Relaxed surfaces of AlN (Fm-3m)

Miller indices refer to the conventional cell with roughly a = 4.1 Å. A slab's termination, or an adsorbate's site, needn't be the most stable one. Unless it was free, the lattice is the bulk crystal's, which may come from another functional.

A (100) slab (11 Al and 11 N atoms), relaxed in r2SCAN with the first 6 atoms held:
22
Lattice="2.8552 0 0 0 2.8552 0 0 0 34.1095" pbc="T T F"
Al 0 0 15.036
N 1.428 1.428 15.036
N 0 0 17.055
Al 1.428 1.428 17.055
Al 0 0 19.074
N 1.428 1.428 19.074
N 1.428 1.428 6.921
Al 0 0 6.992
N 0 0 8.984
Al 1.428 1.428 8.972
Al 0 0 10.999
N 1.428 1.428 10.997
N 0 0 13.017
Al 1.428 1.428 13.017
N 0 0 21.092
Al 1.428 1.428 21.093
Al 0 0 23.11
N 1.428 1.428 23.113
N 0 0 25.126
Al 1.428 1.428 25.137
Al 0 0 27.118
N 1.428 1.428 27.188
